Relaxed point defects in Zr3Zn17 (Im-3)

Each is one defect in a periodic cell, named by the atoms that it adds and removes. Nearby atoms may have rearranged, and its site needn't be the most stable one. Unless it was free, the lattice is the bulk crystal's, which may come from another functional.

One interstitial H atom (HZn68Zr12), relaxed in r2SCAN with the lattice free:
81
Lattice="6.814 6.8187 -6.8193 6.8047 6.8187 6.81 6.8047 -6.8187 6.81" pbc="T T T"
Zn 8.033 6.817 -3.652
Zr 6.798 4.215 -2.715
Zn 11.458 2.187 -2.162
Zn 9.524 5.197 -2.222
Zn 9.524 8.438 -2.222
Zn 11.458 11.447 -2.162
Zn 4.601 2.712 -1.593
Zn 8.995 2.714 -1.605
Zn 11.602 6.817 -1.287
Zn 5.458 -0.001 0.001
Zn 8.116 -0.001 0.003
Zn 3.139 1.231 0
Zn 10.385 1.257 0.033
Zn 6.804 2.675 0.003
Zr 11.012 4.097 -0.001
Zn 5.516 4.805 0
Zn 8.086 4.796 -0.004
Zn 13.605 5.471 -0.014
Zn 9.465 6.817 -0.045
Zn 13.605 8.163 -0.014
Zr 11.012 9.538 -0.001
Zn 13.608 3.17 1.229
Zn 13.608 10.464 1.229
Zn 6.88 6.817 1.328
Zn 11.575 6.817 1.279
Zn 4.592 2.71 1.609
Zn 9.005 2.749 1.651
Zn 6.8 -1.288 2.011
Zn 6.8 1.285 2.011
Zn 11.495 -2.117 2.115
Zn 11.495 2.114 2.115
Zn 15.723 2.125 2.112
Zn 15.723 11.509 2.112
Zn 9.493 5.249 2.197
Zn 9.493 8.385 2.197
Zr 4.085 -0.001 2.595
Zr 9.509 -0.001 2.599
Zr 6.791 4.219 2.723
Zn 11.988 4.606 2.714
Zn 15.204 4.619 2.712
Zn 13.589 6.817 2.661
Zn 11.988 9.029 2.714
Zn 15.204 9.016 2.712
Zn 12.38 -0.001 3.184
Zn 8.01 6.817 3.707
Zn 5.223 -2.176 4.105
Zn 8.377 -2.201 4.113
Zn 6.798 -0.001 4.135
Zn 5.223 2.174 4.105
Zn 8.377 2.199 4.113
Zr 13.603 2.601 4.095
Zr 10.894 6.817 4.218
Zr 16.352 6.817 4.23
Zn 10.886 -1.612 4.602
Zn 10.886 1.61 4.602
Zn 8.931 -4.677 4.676
Zn 8.931 4.674 4.676
Zn 13.61 5.533 4.793
Zn 13.61 8.102 4.793
Zn 11.406 4.104 5.217
Zn 15.8 4.102 5.205
H 18.14 6.817 5.176
Zn 8.804 -0.001 5.532
Zn 13.609 -0.001 5.477
Zn 6.789 -3.681 5.589
Zn 6.789 3.679 5.589
Zr 9.392 -2.715 6.812
Zn 10.929 -0.001 6.813
Zn 12.321 2.011 6.81
Zn 14.891 2.02 6.806
Zr 9.392 2.713 6.812
Zn 13.608 4.141 6.813
Zn 9.944 5.585 6.81
Zn 17.189 5.559 6.843
Zn 8.801 -0.001 8.104
Zn 11.397 4.106 8.419
Zn 15.809 4.067 8.461
Zn 10.878 -1.614 9.006
Zn 10.878 1.611 9.006
Zr 13.596 2.597 9.533
Zn 12.366 -0.001 10.378
